Relaxed structures from a DFT study of these cases:
- an O vacancy with added 2 H near the interface of amorphous Al2O3 on amorphous InGaZn4O7
- an O vacancy near the interface of amorphous Al2O3 on amorphous InGaZn4O7

They can include metastable forms and reference structures, such as a clean host or a free molecule. Learned potentials proposed many of the starting structures, and made any amorphous part.

A periodic cell (Al52Ga11H2In11O154Zn44, charge +2), relaxed in r2SCAN:
274
Lattice="11 0 0 0 11 0 0 0 25.5228" pbc="T T T"
O 2.194 0.313 0.006
Al 3.642 1.335 0.061
Zn 3.553 4.349 0.09
O 5.497 3.832 0.192
O 8.591 7.753 0.205
Zn 0.574 1.315 0.263
Al 10.693 4.552 0.36
Zn 2.259 6.957 0.4
Zn 5.108 8.636 0.41
Ga 6.651 0.489 0.526
Zn 10.528 7.884 0.52
O 7.024 9.721 0.581
In 7.587 5.816 0.706
O 3.222 8.826 0.805
Zn 8.61 2.319 1.417
O 6.024 7.199 1.449
O 2.991 5.582 1.456
O 3.942 1.888 1.707
O 10.412 1.566 1.849
O 6.87 1.377 2.117
O 7.747 3.985 2.083
O 0.878 7.603 2.098
In 7.749 8.46 2.15
O 10.846 4.465 2.15
In 5.687 3.197 2.295
Zn 4.463 6.522 2.385
Zn 1.342 5.691 2.581
O 8.699 6.603 2.576
Zn 2.359 8.913 2.644
Zn 10.702 10.905 2.809
O 9.539 9.365 2.99
O 1.661 10.698 3.027
Ga 3.036 0.971 3.052
Zn 0.322 2.784 3.189
O 4.875 4.891 3.339
Zn 10.494 7.693 3.535
In 8.933 4.825 3.65
O 3.797 7.918 3.613
O 6.958 9.604 3.677
Zn 6.329 0.621 3.831
O 2.156 2.458 3.805
O 4.411 10.986 3.772
O 5.438 2.508 4.406
O 1.934 5.494 4.444
Zn 5.225 9.021 4.418
Ga 8.655 10.046 4.635
O 10.191 3.399 4.726
In 3.412 3.882 4.67
O 10.28 0.202 4.8
Zn 5.725 5.814 4.834
O 0.944 8.418 4.82
O 9.936 6.36 5.048
Zn 2.61 7.312 5.064
Zn 1.042 10.378 5.189
O 7.548 5.051 5.271
O 7.669 0.488 5.352
Zn 4.332 0.677 5.617
O 6.366 7.441 5.561
In 0.36 4.881 5.75
Zn 9.427 1.638 5.901
Ga 8.136 6.898 5.905
O 8.921 8.702 5.881
O 2.472 0.367 6.089
O 4.637 4.714 6.095
In 6.441 3.312 6.17
O 4.981 9.828 6.187
In 10.797 8.026 6.579
O 1.827 3.661 6.652
O 3.273 7.758 6.809
Zn 6.6 10.863 6.867
O 5.415 1.538 7.024
Zn 1.52 1.731 6.952
O 8.208 2.552 7.143
Zn 5.35 8.191 7.2
Zn 2.948 9.699 7.242
O 0.573 6.234 7.424
O 0.853 9.586 7.394
O 10.713 1.577 7.56
O 8.697 6.881 7.734
Zn 4.655 5.183 7.976
O 6.229 4.106 8.219
Zn 2.355 6.869 8.213
O 6.692 9.694 8.381
Zn 4.234 1.311 8.528
Zn 9.709 2.96 8.53
Ga 1.948 3.918 8.51
O 5.575 6.825 8.525
Zn 0.063 10.913 8.529
Zn 7.003 2.418 8.746
O 2.542 2.194 8.85
Zn 7.273 5.687 8.822
O 3.822 10.428 8.842
Zn 10.225 5.802 8.906
In 8.265 8.551 9.027
O 3.094 5.188 9.135
O 0.359 4.061 9.406
O 8.772 4.555 9.374
O 9.48 10.183 9.538
O 5.691 1.512 9.897
O 2.373 7.755 9.867
Zn 5.622 10.329 10.003
O 8.575 2.139 10.092
O 1.063 0.033 10.228
O 10.465 7.216 10.214
O 7.5 7.171 10.389
Zn 5.492 7.342 10.387
In 2.773 9.715 10.535
Ga 8.498 0.404 10.611
In 2.126 1.775 10.892
Ga 8.373 3.802 11.106
Ga 1.094 7.275 11.052
O 4.687 8.942 11.118
Zn 3.444 5.207 11.235
Zn 10.711 9.906 11.227
O 7.14 10.413 11.242
Ga 5.379 2.604 11.332
Zn 0.266 4.418 11.37
O 3.667 3.279 11.506
O 6.584 4.02 11.465
Zn 8.973 7.024 11.624
O 3.476 0.412 11.666
O 9.498 5.084 11.891
O 1.578 5.733 12.043
O 4.861 6.304 11.953
O 1.227 8.864 12.018
O 9.58 0.296 12.141
O 0.631 2.631 12.075
O 9.458 8.691 12.503
Zn 6.392 5.547 12.84
Zn 4.295 8.172 12.831
Ga 10.159 1.828 12.929
Zn 7.981 9.855 12.866
O 5.657 1.695 13.04
O 8.572 2.781 12.966
Al 4.143 0.541 13.273
Zn 0.05 8.609 13.556
Zn 9.529 5.46 13.823
O 7.869 6.492 13.784
O 2.91 7.198 13.925
Ga 7.093 2.509 14.013
Zn 4.308 3.247 14.019
Al 1.675 5.833 13.994
O 4.396 9.992 13.996
Zn 1.579 2.659 14.053
O 3.205 1.641 14.211
O 0.105 6.863 14.247
O 6.171 4.139 14.334
O 0.018 4.286 14.269
O 2.757 4.377 14.284
O 0.109 1.302 14.377
H 0.869 10.236 14.422
O 7.192 9.933 14.618
O 5.561 7.812 14.661
H 1.265 9.622 14.661
Al 7.428 7.49 15.249
Al 3.991 7.204 15.257
Al 5.521 9.579 15.273
O 7.449 1.618 15.623
Al 10.541 1.056 15.995
Al 10.854 3.941 15.978
O 1.604 5.839 15.975
Al 0.039 6.786 16.043
O 9.098 7.874 15.984
O 9.518 10.604 15.961
Al 7.768 10.907 15.966
Al 5.937 4.648 16.084
O 4.326 5.681 16.1
O 4.604 3.234 16.184
Al 2.857 4.391 16.17
O 1.478 3.166 16.292
O 6.907 6.248 16.435
O 9.766 2.614 16.451
O 5.319 10.992 16.543
O 10.01 5.414 16.606
O 3.482 8.065 16.704
O 6.5 8.789 16.765
O 7.442 3.992 16.913
O 0.497 8.341 16.868
Al 9.891 9.14 16.91
Al 4.841 1.7 17.054
O 0.668 0.619 17.183
Al 7.939 2.342 17.338
Al 8.435 5.344 17.508
Al 1.632 1.96 17.599
Al 3.575 6.338 17.745
Al 2.076 8.581 17.718
O 7.665 0.011 17.767
O 3.29 1.437 17.907
O 3.045 4.641 17.986
Al 6.465 7.396 17.974
Al 6.081 10.166 18.057
O 6.173 2.234 18.163
O 5.104 6.411 18.594
O 9.559 9.433 18.631
O 7.817 6.529 18.708
O 2.355 7.151 18.688
O 2.254 9.969 18.75
O 9.051 1.857 18.762
O 1.061 2.923 18.958
O 9.199 4.463 19.021
O 5.954 8.743 19.14
Al 9.014 0.123 19.218
Al 3.348 0.258 19.249
O 5.101 0.077 19.345
Al 10.266 3.066 19.289
Al 2.529 4.158 19.617
Al 5.757 3.004 19.685
Al 9.982 8.412 20.018
O 3.954 3.022 20.11
O 6.515 4.563 20.082
O 1.118 5.267 20.112
Al 8.285 5.514 20.183
O 0.708 8.402 20.188
O 10.676 0.269 20.282
Al 5.266 5.793 20.251
Al 1.936 6.974 20.397
Al 1.143 10.119 20.406
O 9.508 6.838 20.491
O 7.796 10.892 20.515
Al 5.029 8.551 20.648
O 3.592 5.489 20.677
O 2.443 0.331 20.77
Al 6.126 0.296 20.903
O 3.297 8.278 21.016
O 5.947 2.024 21.136
O 10.518 3.019 21.055
O 5.874 7.091 21.273
Al 0.551 4.396 21.511
O 9.377 9.099 21.531
Al 10.78 1.38 21.746
O 5.327 9.918 21.679
Al 4.335 2.577 21.858
O 8.357 5.51 22.032
O 2.16 3.756 22.052
O 1.827 6.599 22.181
Al 9.046 7.284 22.184
Al 8.434 10.467 22.196
O 0.887 10.083 22.374
O 9.249 1.101 22.542
Al 2.366 0.271 22.58
Al 3.28 5.29 22.559
O 3.994 1.083 22.731
O 4.733 4.045 22.816
Al 2.982 8.024 22.801
O 6.854 0.286 22.967
O 1.12 1.589 22.952
O 10.749 4.838 23.021
O 7.657 7.853 23.078
O 4.214 6.782 23.207
Al 5.992 7.171 23.162
O 10.452 7.512 23.276
O 7.544 3.342 23.419
Al 8.917 4.576 23.388
Al 5.083 10.518 23.405
Al 10.656 9.296 23.475
O 3.247 9.816 23.495
Al 7.909 1.625 23.564
Al 0.801 6.348 23.706
Al 1.674 3.223 23.799
O 8.992 9.914 23.859
Al 6.033 4.166 24.047
O 2.275 5.053 24.121
O 5.759 8.838 24.112
O 6.548 5.822 24.261
O 1.929 7.854 24.258
Al 7.736 8.865 24.573
O 3.077 2.704 24.726
O 5.061 0.391 25.085
O 0.425 3.133 25.125
Al 2.136 9.562 25.057
O 9.07 4.694 25.167
O 0.314 9.534 25.159
O 8.035 1.437 25.285
O 0.338 6.132 25.459

A periodic cell (Al52Ga11H2In11O154Zn44), relaxed in r2SCAN:
274
Lattice="11 0 0 0 11 0 0 0 25.5228" pbc="T T T"
Al 3.609 1.321 0.028
Zn 3.524 4.334 0.07
Zn 0.544 1.295 0.238
O 5.463 3.801 0.153
O 8.565 7.737 0.187
Al 10.674 4.524 0.354
Zn 2.211 6.963 0.424
Zn 5.083 8.62 0.424
Ga 6.624 0.474 0.524
Zn 10.502 7.855 0.495
O 6.999 9.705 0.586
In 7.569 5.796 0.702
O 3.194 8.833 0.786
Zn 8.586 2.291 1.42
O 2.975 5.57 1.431
O 5.998 7.19 1.445
O 3.921 1.853 1.677
O 10.39 1.536 1.813
O 7.72 3.968 2.042
O 6.845 1.361 2.106
O 10.842 4.428 2.134
O 0.877 7.578 2.081
In 7.736 8.433 2.16
In 5.665 3.188 2.279
Zn 4.436 6.509 2.39
O 8.666 6.559 2.535
Zn 1.34 5.642 2.593
Zn 2.361 8.895 2.634
Zn 10.668 10.881 2.772
O 9.539 9.323 2.991
O 1.658 10.687 2.983
Ga 3.045 0.964 3.051
Zn 0.312 2.742 3.188
O 4.834 4.866 3.316
Zn 10.518 7.674 3.536
In 8.927 4.787 3.622
O 3.797 7.925 3.614
O 6.973 9.628 3.663
O 2.145 2.42 3.816
O 4.401 10.976 3.809
Zn 6.327 0.656 3.859
O 5.467 2.514 4.383
Zn 5.25 9.029 4.402
O 1.92 5.479 4.455
Ga 8.661 10.042 4.645
O 10.168 3.353 4.707
In 3.401 3.854 4.715
O 10.297 0.181 4.776
Zn 5.754 5.766 4.769
O 0.958 8.447 4.829
O 9.925 6.388 5.016
Zn 1.095 10.409 5.045
Zn 2.594 7.287 5.052
O 7.7 0.513 5.336
O 7.563 5.023 5.253
O 6.382 7.414 5.472
Zn 4.313 0.592 5.674
In 0.333 4.848 5.768
Zn 9.438 1.652 5.871
Ga 8.155 6.879 5.866
O 8.895 8.736 5.954
O 2.444 0.277 6.134
O 4.671 4.732 6.092
In 6.453 3.309 6.168
O 5.122 9.806 6.221
O 1.881 3.622 6.634
In 10.814 8.061 6.583
O 3.257 7.757 6.802
Zn 1.516 1.709 6.945
Zn 6.659 10.924 6.892
O 5.388 1.557 7.007
Zn 5.254 8.067 7.046
O 8.211 2.538 7.154
Zn 2.868 9.668 7.337
O 0.596 6.244 7.418
O 10.719 1.526 7.569
O 0.885 9.443 7.647
O 8.674 6.838 7.709
Zn 4.688 5.201 7.969
O 6.249 4.115 8.245
Zn 2.324 6.893 8.24
Zn 4.239 1.303 8.522
Zn 9.722 2.951 8.509
Ga 1.981 3.921 8.485
O 5.613 6.881 8.491
O 6.957 10.148 8.602
Zn 0.059 10.894 8.579
Zn 7.021 2.405 8.751
Zn 7.307 5.694 8.809
O 2.582 2.217 8.904
Zn 10.248 5.794 8.859
In 8.265 8.594 8.868
O 3.853 10.423 8.858
O 3.132 5.183 9.144
O 0.399 4.042 9.402
O 8.804 4.556 9.384
O 9.535 10.107 9.652
O 5.664 1.568 9.922
O 2.515 7.724 9.928
O 8.6 2.118 10.091
Zn 5.68 10.431 10.097
O 10.564 7.121 10.245
O 1.099 0.057 10.278
O 7.547 7.259 10.34
Zn 5.539 7.421 10.347
Ga 8.487 0.362 10.6
In 2.805 9.739 10.554
In 2.097 1.817 10.909
Ga 8.4 3.792 11.092
Ga 1.171 7.29 11.069
O 4.749 9.016 11.137
Zn 3.5 5.267 11.166
Ga 5.403 2.652 11.34
Zn 0.282 4.507 11.314
Zn 10.753 9.89 11.275
O 6.606 4.051 11.444
O 7.086 10.637 11.479
Zn 9.03 7.062 11.561
O 3.496 0.486 11.695
O 3.718 3.344 11.698
O 9.512 5.084 11.907
O 4.928 6.346 11.915
O 1.278 8.863 12.037
O 9.631 0.297 12.142
O 0.623 2.716 12.109
O 1.656 5.752 12.084
O 9.501 8.663 12.575
Zn 6.463 5.569 12.775
Zn 4.457 8.213 12.829
Ga 10.112 1.869 12.895
O 8.501 2.754 12.922
Zn 8.092 9.908 12.928
O 5.564 1.823 13.18
Al 4.203 0.559 13.265
Zn 0.109 8.685 13.649
Zn 4.335 3.417 13.834
Zn 9.563 5.489 13.829
O 7.893 6.474 13.766
O 3.079 7.277 13.923
Zn 1.387 2.901 14.04
Al 1.858 5.988 13.959
Ga 7.127 2.557 14.103
O 4.476 10.073 14.059
O 3.027 1.525 14.246
O 6.211 4.197 14.342
O 2.747 4.39 14.255
O 0.212 6.841 14.255
O 0 1.454 14.404
O 10.764 4.153 14.44
O 5.672 7.915 14.617
H 0.803 9.814 14.583
O 7.295 10.156 14.695
H 2.785 1.085 15.078
Al 7.427 7.434 15.202
Al 4.12 7.301 15.287
Al 5.654 9.718 15.309
Al 0.203 0.128 15.439
O 7.695 1.752 15.714
Al 8.021 0.046 16.014
O 1.778 5.899 15.961
O 8.977 7.887 15.982
O 4.607 3.239 16.125
Al 5.971 4.698 16.085
O 4.372 5.714 16.066
Al 0.216 6.74 16.051
O 9.704 10.524 16.104
Al 10.82 3.903 16.151
Al 2.927 4.391 16.151
O 1.521 3.218 16.26
O 6.86 6.302 16.438
O 5.325 0.109 16.564
O 1.272 0.469 16.688
O 10.118 5.51 16.711
O 3.488 8.092 16.716
O 6.365 8.835 16.795
O 7.482 4.077 16.916
O 0.472 8.297 16.924
Al 9.814 8.992 17.002
Al 4.889 1.775 17.114
O 9.909 2.843 17.164
Al 1.667 1.935 17.484
Al 8.033 2.471 17.472
Al 8.506 5.395 17.564
Al 3.558 6.353 17.709
Al 2.08 8.609 17.727
O 7.702 10.938 17.771
O 3.338 1.519 17.946
O 3.089 4.638 17.965
Al 6.439 7.431 17.971
Al 6.069 10.192 18.049
O 6.214 2.319 18.188
O 5.081 6.434 18.585
O 7.797 6.569 18.715
O 2.345 7.152 18.665
O 9.52 9.366 18.699
O 2.255 9.995 18.77
O 1.107 2.823 18.901
O 8.851 1.821 19.012
Al 10.225 3.025 19.076
O 9.152 4.494 19.076
O 5.939 8.77 19.16
Al 8.945 0.071 19.258
Al 3.352 0.307 19.26
O 5.111 0.117 19.352
Al 2.528 4.095 19.566
Al 5.785 3.014 19.739
O 3.975 3.022 20.118
O 6.498 4.591 20.116
O 1.129 5.223 20.053
Al 10.007 8.412 20.095
O 10.683 0.207 20.247
Al 8.239 5.532 20.211
Al 5.237 5.811 20.236
O 0.729 8.373 20.186
Al 1.958 6.926 20.375
Al 1.177 10.089 20.426
O 9.459 6.859 20.53
Al 5.013 8.554 20.649
O 7.755 10.757 20.558
O 3.568 5.494 20.656
O 2.45 0.335 20.782
Al 6.115 0.279 20.936
O 10.525 2.987 20.913
O 3.284 8.262 21
O 5.944 2.011 21.172
O 5.859 7.094 21.267
Al 0.534 4.334 21.431
O 9.475 9.112 21.633
Al 10.737 1.39 21.661
O 5.274 9.918 21.687
Al 4.3 2.569 21.87
O 2.159 3.724 22.012
O 8.331 5.507 22.063
O 1.804 6.578 22.155
Al 9.025 7.247 22.229
Al 8.411 10.431 22.235
O 0.921 10.032 22.369
O 9.221 1.089 22.503
Al 3.258 5.273 22.535
Al 2.337 0.267 22.593
O 3.964 1.08 22.751
O 4.716 4.043 22.803
Al 2.956 8.008 22.785
O 1.064 1.579 22.898
O 6.829 0.264 22.969
O 10.747 4.771 22.961
O 7.627 7.889 23.051
O 4.191 6.766 23.182
Al 5.965 7.17 23.159
O 10.433 7.458 23.3
O 7.53 3.328 23.4
Al 8.925 4.533 23.374
Al 10.621 9.264 23.425
Al 5.049 10.493 23.416
O 3.239 9.788 23.485
Al 7.888 1.61 23.55
Al 0.801 6.305 23.692
Al 1.628 3.21 23.762
O 8.968 9.915 23.896
Al 6.021 4.164 24.03
O 2.243 5.026 24.081
O 5.732 8.82 24.118
O 6.523 5.824 24.249
O 1.921 7.815 24.246
Al 7.707 8.861 24.587
O 3.03 2.695 24.704
Al 2.107 9.536 25.026
O 5.034 0.369 25.078
O 0.387 3.111 25.091
O 9.062 4.684 25.139
O 0.29 9.495 25.118
O 8.003 1.424 25.268
O 2.16 0.301 25.44
O 0.324 6.097 25.442

A periodic cell (Al52Ga11H2In11O154Zn44), relaxed in r2SCAN:
274
Lattice="11 0 0 0 11 0 0 0 25.5228" pbc="T T T"
Al 3.639 1.337 0.033
Zn 3.545 4.35 0.087
O 5.476 3.803 0.161
O 8.598 7.755 0.19
Zn 0.574 1.328 0.253
Al 10.681 4.55 0.343
Zn 2.217 6.972 0.422
Zn 5.109 8.625 0.404
Ga 6.64 0.478 0.526
Zn 10.514 7.872 0.574
O 7.031 9.712 0.56
In 7.58 5.802 0.708
O 3.223 8.841 0.791
Zn 8.598 2.294 1.426
O 2.985 5.587 1.435
O 6.008 7.198 1.434
O 3.943 1.855 1.683
O 10.403 1.542 1.809
O 7.729 3.969 2.042
O 6.861 1.355 2.111
O 10.854 4.44 2.123
O 0.898 7.582 2.1
In 7.747 8.441 2.152
In 5.682 3.189 2.29
Zn 4.454 6.515 2.396
O 8.666 6.56 2.532
Zn 1.353 5.641 2.601
Zn 2.388 8.898 2.644
Zn 10.674 10.882 2.762
O 9.554 9.316 2.983
O 1.666 10.684 2.978
Ga 3.053 0.964 3.05
Zn 0.315 2.751 3.185
O 4.837 4.867 3.317
In 8.926 4.79 3.628
Zn 10.531 7.676 3.559
O 3.808 7.922 3.625
O 6.983 9.629 3.657
O 2.149 2.419 3.806
O 4.404 10.976 3.814
Zn 6.329 0.66 3.871
O 5.488 2.517 4.38
Zn 5.272 9.013 4.411
O 1.927 5.476 4.461
Ga 8.665 10.039 4.645
O 10.165 3.349 4.701
In 3.403 3.846 4.718
O 10.294 0.179 4.766
Zn 5.751 5.76 4.779
O 0.959 8.44 4.849
O 9.924 6.38 5.017
Zn 1.088 10.402 5.03
Zn 2.6 7.282 5.064
O 7.562 5.021 5.261
O 7.701 0.502 5.351
O 6.375 7.41 5.481
Zn 4.296 0.558 5.685
In 0.334 4.837 5.763
Zn 9.433 1.644 5.877
Ga 8.148 6.874 5.872
O 8.896 8.727 5.948
O 2.426 0.248 6.142
O 4.673 4.719 6.096
In 6.451 3.299 6.179
O 5.125 9.793 6.22
O 1.869 3.597 6.621
In 10.805 8.04 6.596
O 3.248 7.743 6.819
Zn 6.653 10.915 6.904
O 5.376 1.543 6.999
Zn 1.503 1.683 6.955
Zn 5.244 8.069 7.069
O 8.21 2.534 7.164
O 0.589 6.218 7.418
Zn 2.834 9.645 7.353
O 10.703 1.5 7.571
O 8.67 6.832 7.713
O 0.866 9.4 7.689
Zn 4.684 5.193 7.972
O 6.243 4.105 8.259
Zn 2.304 6.881 8.257
Zn 4.237 1.263 8.518
Zn 9.719 2.93 8.529
Ga 1.966 3.899 8.471
O 5.606 6.869 8.5
O 6.907 10.109 8.608
Zn 0.027 10.866 8.586
Zn 7.027 2.4 8.762
Zn 7.301 5.685 8.826
O 2.575 2.192 8.877
Zn 10.241 5.772 8.861
In 8.246 8.586 8.872
O 3.832 10.391 8.863
O 3.117 5.157 9.121
O 0.382 4.006 9.39
O 8.793 4.543 9.407
O 9.502 10.101 9.66
O 5.662 1.55 9.911
O 2.53 7.654 9.967
O 8.585 2.109 10.116
Zn 5.666 10.411 10.137
O 10.573 7.112 10.222
O 1.075 0.023 10.27
O 7.533 7.248 10.346
Zn 5.521 7.417 10.355
Ga 8.475 0.352 10.631
In 2.786 9.704 10.559
In 2.07 1.781 10.868
Ga 8.388 3.783 11.124
Zn 3.444 5.307 11.139
Ga 1.154 7.271 11.106
O 4.728 8.993 11.163
Ga 5.37 2.652 11.304
Zn 0.234 4.472 11.313
Zn 10.744 9.858 11.3
O 6.598 4.026 11.494
Zn 9.047 7.09 11.531
O 7.076 10.626 11.512
O 3.502 0.493 11.654
O 3.697 3.372 11.663
O 9.475 5.098 11.927
O 4.91 6.321 11.913
O 1.31 8.857 12.028
O 0.608 2.673 12.069
O 1.596 5.697 12.069
O 9.617 0.276 12.154
O 9.566 8.652 12.555
Zn 6.49 5.641 12.78
Zn 4.324 8.145 12.827
Ga 10.132 1.818 12.908
Zn 8.106 9.822 12.923
O 8.531 2.753 12.975
O 5.485 1.851 13.166
Al 4.156 0.555 13.254
Zn 4.372 3.592 13.677
Zn 0.201 8.847 13.743
Zn 9.609 5.682 13.795
O 7.867 6.575 13.796
O 2.961 7.144 13.894
Ga 7.066 2.561 14.044
Zn 1.501 2.835 13.951
Al 1.665 5.845 13.987
O 4.401 10.04 14.011
O 2.938 1.393 14.278
O 6.194 4.23 14.319
O 2.771 4.343 14.293
O 0.089 4.406 14.283
O 0.157 6.934 14.264
O 0.081 1.5 14.405
H 2.381 0.722 14.701
O 5.539 7.842 14.658
O 7.202 9.923 14.673
H 0.692 9.888 14.759
Al 7.413 7.563 15.242
Al 3.979 7.219 15.262
Al 5.51 9.603 15.284
O 7.429 1.661 15.652
Al 10.551 1.089 15.989
Al 10.858 3.971 15.967
O 1.704 5.873 15.99
Al 0.145 6.797 16.049
O 9.024 7.952 16.011
O 9.479 10.7 16.033
Al 7.738 10.946 16.004
O 4.598 3.242 16.141
Al 5.943 4.694 16.066
O 4.345 5.694 16.099
Al 2.923 4.359 16.173
O 1.486 3.214 16.308
O 6.909 6.3 16.433
O 5.305 0.039 16.543
O 9.772 2.665 16.484
O 10.046 5.466 16.597
O 3.466 8.078 16.705
O 6.387 8.81 16.792
O 7.45 4.05 16.885
Al 9.914 9.179 16.863
O 0.474 8.299 16.97
Al 4.859 1.745 17.056
O 0.71 0.661 17.151
Al 7.963 2.416 17.329
Al 8.443 5.417 17.468
Al 1.64 2.008 17.603
Al 3.557 6.344 17.733
Al 2.072 8.595 17.727
O 7.616 10.994 17.8
O 3.298 1.474 17.906
O 3.073 4.635 17.999
Al 6.447 7.42 17.976
Al 6.036 10.174 18.067
O 6.187 2.285 18.16
O 5.092 6.427 18.59
O 9.57 9.462 18.605
O 9.041 1.86 18.749
O 7.809 6.558 18.708
O 2.368 7.167 18.699
O 2.25 9.993 18.746
O 1.058 2.937 18.974
O 9.189 4.474 18.982
Al 8.976 0.12 19.191
O 5.945 8.758 19.167
Al 3.333 0.288 19.251
Al 10.256 3.076 19.265
O 5.083 0.105 19.353
Al 2.538 4.174 19.635
Al 5.757 3.017 19.691
Al 9.972 8.408 19.97
O 3.952 3.018 20.113
O 6.513 4.576 20.073
O 1.118 5.289 20.096
Al 8.29 5.522 20.159
Al 5.265 5.806 20.241
O 0.699 8.421 20.186
O 10.665 0.286 20.281
Al 1.92 6.997 20.395
Al 1.121 10.137 20.409
O 9.542 6.821 20.466
O 7.786 10.921 20.511
O 3.598 5.487 20.677
Al 5.017 8.554 20.658
O 2.429 0.338 20.774
Al 6.121 0.306 20.914
O 10.49 3.044 21.035
O 3.287 8.282 21.017
O 5.947 2.036 21.14
O 5.866 7.096 21.274
Al 0.533 4.418 21.488
O 9.314 9.083 21.463
Al 10.764 1.406 21.73
O 5.312 9.926 21.675
Al 4.331 2.577 21.858
O 2.142 3.769 22.021
O 8.344 5.525 22.002
O 1.821 6.606 22.172
Al 9.045 7.304 22.151
Al 8.441 10.471 22.173
O 0.871 10.086 22.385
O 9.242 1.112 22.534
Al 2.351 0.276 22.588
Al 3.272 5.294 22.551
O 3.983 1.085 22.725
O 4.722 4.047 22.805
Al 2.977 8.023 22.802
O 6.851 0.283 22.947
O 1.109 1.606 22.922
O 10.732 4.862 22.993
O 7.659 7.844 23.076
O 4.208 6.781 23.201
Al 5.991 7.168 23.162
O 10.453 7.529 23.242
O 7.535 3.346 23.392
Al 8.898 4.595 23.368
Al 5.078 10.506 23.402
Al 10.672 9.293 23.513
O 3.244 9.809 23.48
Al 7.897 1.629 23.554
Al 0.789 6.355 23.696
Al 1.664 3.234 23.78
O 9.002 9.908 23.829
Al 6.023 4.16 24.036
O 2.258 5.052 24.098
O 5.752 8.833 24.096
O 6.543 5.813 24.244
O 1.921 7.855 24.253
Al 7.747 8.861 24.565
O 3.065 2.711 24.706
O 5.056 0.382 25.064
O 0.41 3.139 25.088
O 9.064 4.701 25.136
Al 2.135 9.561 25.054
O 0.313 9.521 25.187
O 8.014 1.433 25.268
O 0.32 6.136 25.44
O 2.186 0.324 25.45
